Relaxed surfaces of La4Rh6O19 (I23)

Miller indices refer to the conventional cell with roughly a = 9.0 Å. A slab's termination, or an adsorbate's site, needn't be the most stable one. Unless it was free, the lattice is the bulk crystal's, which may come from another functional.

A (110) slab (8 La, 38 O and 12 Rh atoms, net moment 13.8 μB), relaxed in r2SCAN with the first 26 atoms held:
58
Lattice="7.7658 0 0 -2.5886 7.3217 0 0 0 28.5474" pbc="T T F"
O 4.395 2.384 11.949
O 0.782 4.938 11.949
O 2.585 6.81 11.897
Rh 6.011 1.241 12.012
La 1.754 2.481 12.117
O 5.559 5.098 12.123
O -0.743 2.87 12.34
O 2.585 0.126 12.566
Rh -1.755 6.732 13.139
O 5.559 1.177 13.935
O 0.782 1.106 14.161
O 2.589 3.661 14.161
La 5.092 3.661 14.161
La 1.754 6.021 14.161
O 4.395 6.215 14.161
O -0.743 5.633 14.387
Rh 6.932 0.59 15.182
O -0.743 2.479 15.756
O 2.954 0.256 15.982
La 1.754 2.481 16.205
O 2.954 6.94 16.198
Rh -0.834 6.081 16.31
O 4.395 2.384 16.373
O 5.559 4.707 16.424
O 0.782 4.938 16.373
O 0.365 0.125 16.643
O 1.699 3.88 7.223
Rh 1.666 4.19 8.866
O 1.925 5.987 9.414
O 5.506 3.964 9.688
O 0.483 3.237 9.945
O 3.067 1.056 10.033
Rh 4.381 2.442 10.028
O 5.912 1.248 10.059
O -0.775 6.022 10.073
O 2.983 3.848 10.247
La 4.296 6.08 10.203
Rh 0.824 6.691 10.941
Rh -0.828 4.292 10.971
O 0.001 0.399 11.68
Rh 4.35 0.654 17.318
Rh 6.01 3.013 17.324
O 0.051 3.116 18.164
O 5.984 1.276 18.267
O -0.799 6.027 18.277
La 4.335 6.1 18.321
O 2.933 1.448 18.41
O 2.621 4.097 18.397
Rh 0.842 4.892 18.446
O 1.83 6.559 18.698
O 5.123 3.698 19.011
Rh 3.443 2.832 19.665
O 0.037 0.017 20.153
La -0.624 2.241 20.216
La -0.244 7.282 20.239
O 0.365 4.786 20.261
O 1.752 2.241 20.525
O 4.434 1.771 20.795

A (110) slab (8 La, 38 O and 12 Rh atoms, net moment 10.5 μB), relaxed in r2SCAN with the first 20 atoms held:
58
Lattice="7.7658 0 0 -2.5886 7.3217 0 0 0 28.0956" pbc="T T F"
O 0.381 4.838 12.114
O 0 0 12.34
La 2.503 0 12.34
La -0.834 2.36 12.34
O 1.806 2.554 12.34
O 3.371 4.767 12.34
O 4.434 1.972 12.566
Rh 1.755 4.251 13.361
O 1.846 6.14 13.935
O 5.542 3.917 14.161
O 0.365 3.279 14.377
La 4.343 6.142 14.384
Rh 4.343 2.42 14.489
O 2.97 1.046 14.603
O 5.96 1.277 14.552
O -0.782 6.044 14.552
O 2.954 3.786 14.822
Rh -0.834 4.312 15.51
Rh 0.834 6.671 15.51
O -0.004 0.386 16.198
O 2.888 0.176 7.869
O 5.777 4.584 8.054
O 4.403 2.256 8.177
O 2.978 6.834 8.162
O 0.622 4.87 8.253
Rh -0.987 6.134 8.277
La 1.737 2.25 8.477
O 0.382 0.256 8.595
Rh 4.414 0.524 9.067
Rh 5.934 2.979 9.124
O 2.541 4.026 9.866
O -0.051 3.067 10.017
O 5.899 1.262 10.177
Rh 0.783 4.868 10.162
O -0.892 5.968 10.168
O 3.012 1.413 10.278
La 4.272 6.232 10.35
O 1.766 6.502 10.532
O 5.126 3.793 10.641
Rh 3.428 3.066 11.324
O 2.575 6.824 16.436
Rh 6.023 1.241 16.519
La 1.748 2.433 16.539
O 4.375 2.379 16.489
O 0.794 4.913 16.455
O 5.504 5.151 16.576
O -0.761 2.884 16.871
O 2.567 0.063 17.134
Rh -1.755 6.68 17.754
O 2.685 3.858 18.314
La 4.991 3.759 18.376
La 1.644 5.858 18.438
O 5.568 1.25 18.585
O 0.802 0.972 18.849
O 4.261 6.278 18.847
O -0.844 5.451 18.906
Rh 6.944 0.678 19.754
O 6.792 0.948 21.407

A (211) slab (12 La, 57 O and 18 Rh atoms, net moment 19.9 μB), relaxed in r2SCAN with the first 29 atoms held:
87
Lattice="7.7658 0 0 0 12.6815 0 0 0 26.0875" pbc="T T F"
O 4.434 6.115 11.481
O 4.395 2.212 11.892
Rh 4.343 4.192 11.929
La 6.931 6.341 11.869
O 4.395 10.469 11.892
La 1.754 2.044 11.989
La 1.754 10.637 11.989
O 7.023 11.086 11.987
O 1.806 6.341 12.063
O 7.023 1.821 12.379
Rh 6.011 9.511 12.518
Rh 3.423 7.362 12.58
O 7.762 8.604 12.657
O 0.365 4.303 12.788
O 2.589 0 13.169
La 5.092 0 13.169
O 2.954 3.859 13.294
O 5.173 7.936 13.295
O 5.542 4.52 13.426
O 2.585 8.823 13.555
Rh 6.932 3.17 13.82
Rh 1.755 5.319 13.759
O 5.559 10.418 14.215
O 3.371 6.341 14.276
O 0.381 6.567 14.347
O 0.782 2.212 14.446
Rh 0.834 8.49 14.41
O 0.782 10.469 14.446
O 5.559 2.038 14.607
O 0.983 9.06 7.281
O 1.984 12.251 7.775
O 1.798 4.253 8.24
Rh 1.666 10.427 8.222
O 4.493 4.986 8.363
O 7.021 12.613 8.373
O 4.336 8.164 8.617
La 6.717 8.422 8.588
La 4.351 0.056 8.715
La 6.855 4.339 8.667
Rh 0.927 0.881 8.849
Rh 3.38 3.419 8.807
O 5.09 2.394 8.873
O 5.543 10.618 9.119
O 7.568 6.413 9.421
O 2.643 1.647 9.473
La 2.89 6.407 9.491
O 2.968 10.831 9.641
O 7.727 2.338 9.709
O 0.42 10.102 9.676
Rh 4.309 9.484 10.148
Rh 6.968 11.62 10.085
O 0.855 0.007 10.575
O 2.931 4.09 10.568
O 5.588 0.216 10.684
Rh 6.011 2.147 10.735
O 6.043 4.183 10.791
O 5.936 8.506 10.795
O 2.931 8.378 10.934
O 6.935 12.448 15.214
La 1.614 0.023 15.461
La 4.364 8.333 15.516
O 6.948 4.133 15.556
La 4.355 4.316 15.559
O 1.838 4.751 15.623
O 6.991 8.531 15.561
Rh 6.916 10.502 15.625
O 4.331 0.02 15.699
O 1.824 8.127 16.112
O 2.834 10.507 16.108
Rh 5.928 1.024 16.33
Rh 0.772 3.22 16.292
O 5.292 6.315 16.432
O 2.545 2.417 16.507
La 7.558 6.355 16.677
O 5.424 10.142 16.81
O 7.663 1.592 16.91
O 0.386 10.783 17.105
Rh 4.098 11.458 17.195
O 4.908 2.43 17.275
Rh 1.703 9.488 17.526
O 2.746 0.109 17.795
O 0.589 4.176 17.798
O 5.596 12.545 17.822
Rh 3.329 1.843 18.161
O 0.704 8.287 18.382
O 3.16 10.081 18.443
O 3.119 2.412 19.712

A (100) slab (12 La, 57 O and 18 Rh atoms, net moment 23.8 μB), relaxed in r2SCAN:
87
Lattice="8.9672 0 0 0 8.9672 0 0 0 29.7448" pbc="T T F"
O 2.994 0.023 7.731
O 5.973 8.944 7.731
Rh 4.484 0 8.779
O 4.807 1.907 8.912
O 4.16 7.06 8.912
O 4.484 4.484 9.167
La 7.331 1.354 9.301
La 1.637 7.613 9.301
O 2.509 2.915 10.127
O 8.899 3.14 10.059
O 0.068 5.827 10.059
O 6.458 6.052 10.127
O 0 0 10.399
O 3.11 0.02 10.39
Rh 4.415 3.035 10.399
Rh 1.431 4.452 10.405
Rh 7.536 4.515 10.405
Rh 4.552 5.932 10.399
O 5.857 8.947 10.39
O 6.371 2.931 10.776
O 2.596 6.037 10.776
Rh 4.484 0 11.83
O 4.484 4.484 11.772
La 1.513 1.471 11.948
La 7.454 7.496 11.948
O 4.1 1.905 12.012
O 4.867 7.062 12.012
O 1.56 4.151 12.275
O 7.407 4.816 12.275
O 6.076 0.342 12.953
O 2.891 8.625 12.953
O 8.644 2.564 13.267
O 0.323 6.403 13.267
La 5.908 3.019 13.433
Rh 0 4.484 13.433
La 3.059 5.948 13.433
O 0 0 13.51
O 1.922 1.602 14.538
O 7.045 7.366 14.538
Rh 3.043 0 14.872
Rh 5.924 0 14.872
Rh 0 1.445 14.872
O 4.484 1.365 14.872
O 1.361 4.484 14.872
O 4.484 4.484 14.872
O 7.606 4.484 14.872
Rh 0 7.522 14.872
O 4.484 7.602 14.872
O 7.045 1.602 15.207
O 1.922 7.366 15.207
O 0 0 16.235
La 3.059 3.019 16.311
Rh 0 4.484 16.311
La 5.908 5.948 16.311
O 0.323 2.564 16.478
O 8.644 6.403 16.478
O 2.891 0.342 16.792
O 6.076 8.625 16.792
O 7.407 4.151 17.47
O 1.56 4.816 17.47
O 4.867 1.905 17.733
O 4.1 7.062 17.733
La 7.454 1.471 17.797
La 1.513 7.496 17.797
Rh 4.484 0 17.915
O 4.484 4.484 17.973
O 2.596 2.931 18.968
O 6.371 6.037 18.968
O 0 0 19.346
Rh 4.552 3.035 19.346
Rh 1.431 4.515 19.34
Rh 7.536 4.452 19.34
Rh 4.415 5.932 19.346
O 5.857 0.02 19.354
O 3.11 8.947 19.354
O 6.458 2.915 19.617
O 2.509 6.052 19.617
O 0.068 3.14 19.686
O 8.899 5.827 19.686
La 1.637 1.354 20.444
La 7.331 7.613 20.444
O 4.484 4.484 20.578
O 4.16 1.907 20.833
O 4.807 7.06 20.833
Rh 4.484 0 20.965
O 5.973 0.023 22.014
O 2.994 8.944 22.014

A (301) slab (16 La, 76 O and 24 Rh atoms, net moment 27.8 μB), relaxed in r2SCAN with the first 45 atoms held:
116
Lattice="8.9672 0 0 4.4836 14.1784 0 0 0 26.9827" pbc="T T F"
O 4.797 6.186 11.564
La 7.522 6.679 11.57
Rh 4.484 11.39 11.617
O 8.967 11.475 11.645
La 5.929 1.922 11.663
O 6.398 11.148 11.866
Rh 4.484 8.05 12.026
Rh 8.967 3.292 12.121
Rh 7.523 12.761 12.074
Rh 10.412 12.761 12.074
O 1.915 0.195 12.281
La 10.413 9.421 12.484
O 8.967 14.046 12.502
Rh 4.484 14.131 12.53
La 3.038 4.664 12.577
O 9.28 5.157 12.583
O 4.171 9.819 12.775
O 11.536 14.175 12.875
O 2.888 7.398 12.994
O 6.079 7.992 13.192
O 4.484 12.332 13.359
O 1.355 2.836 13.491
O 4.484 2.836 13.491
O 7.612 2.836 13.491
O 8.967 7.518 13.624
O 10.562 11.858 13.791
O 7.372 12.452 13.989
O 7.052 5.675 14.108
O 8.654 10.031 14.208
O 0.313 0.515 14.399
La 3.038 1.007 14.405
Rh 8.967 5.719 14.452
O 4.484 5.804 14.481
La 5.929 10.429 14.499
O 1.915 5.477 14.702
Rh 8.967 2.379 14.862
Rh 3.039 7.089 14.909
Rh 5.928 7.089 14.909
Rh 8.967 11.799 14.957
O 10.882 8.702 15.117
La 5.929 3.75 15.32
O 4.484 8.375 15.338
Rh 8.967 8.459 15.366
La 12.005 13.171 15.413
O 9.28 13.664 15.419
O 3.285 0.052 7.851
O 4.292 4.558 8.099
O 6.008 9.272 8.134
O 13.129 13.678 8.15
O 11.915 9.533 8.239
O 2.48 2.804 8.509
O 4.118 7.179 8.594
O 8.895 2.994 8.72
O 9.259 11.826 8.695
O 6.217 2.789 8.771
Rh 4.346 2.786 8.94
La 11.826 12.054 8.858
La 10.64 7.625 9.095
Rh 7.447 4.208 9.157
Rh 4.555 8.984 9.164
Rh 8.804 13.636 9.18
La 1.038 0.669 9.282
Rh 1.397 4.153 9.28
O 8.99 5.532 9.364
O 6.404 5.792 9.427
Rh 4.505 5.622 9.642
La 7.475 10.416 9.837
O 4.797 10.843 9.765
O 4.123 1.255 10.049
O 2.554 5.624 10.033
O 7.264 12.966 10.118
O 10.482 13.661 10.274
O 4.524 3.8 10.563
O 9.013 8.518 10.602
O 3.126 8.524 10.658
O 5.86 8.516 10.664
O 4.447 13.168 10.841
O 1.568 3.399 10.976
O 7.412 3.946 11.065
O 11.521 11.336 11.296
O 8.642 1.519 11.358
O 8.658 4.15 15.619
O 7.035 8.531 15.699
O 7.422 1.717 15.889
O 1.601 2.352 16.031
O 8.966 6.656 16.201
O 7.616 11.333 16.331
O 10.343 11.342 16.331
O 4.527 11.367 16.357
O 4.525 1.929 16.454
O 6.12 6.224 16.639
O 2.577 0.073 16.937
La 1.613 4.708 16.995
O 2.88 6.848 16.979
O 4.159 4.537 17.135
La 11.951 9.474 17.105
O 9.227 9.008 17.244
Rh 4.526 0.065 17.343
O 10.91 14.077 17.533
O 9 0.145 17.661
Rh 1.432 1.52 17.737
Rh 7.47 1.499 17.786
Rh 4.595 6.374 17.836
Rh 9.036 10.901 17.824
La 6.142 12.275 17.871
O 6.321 3.008 18.074
La 7.133 8.091 18.094
Rh 4.421 2.831 18.161
O 4.834 8.355 18.151
O 8.941 2.664 18.273
O 2.521 2.971 18.444
O 8.595 12.692 18.411
O 7.367 10.349 18.758
O 4.413 1.117 18.937
O 10.457 10.582 18.879
O 5.735 6.079 19.188
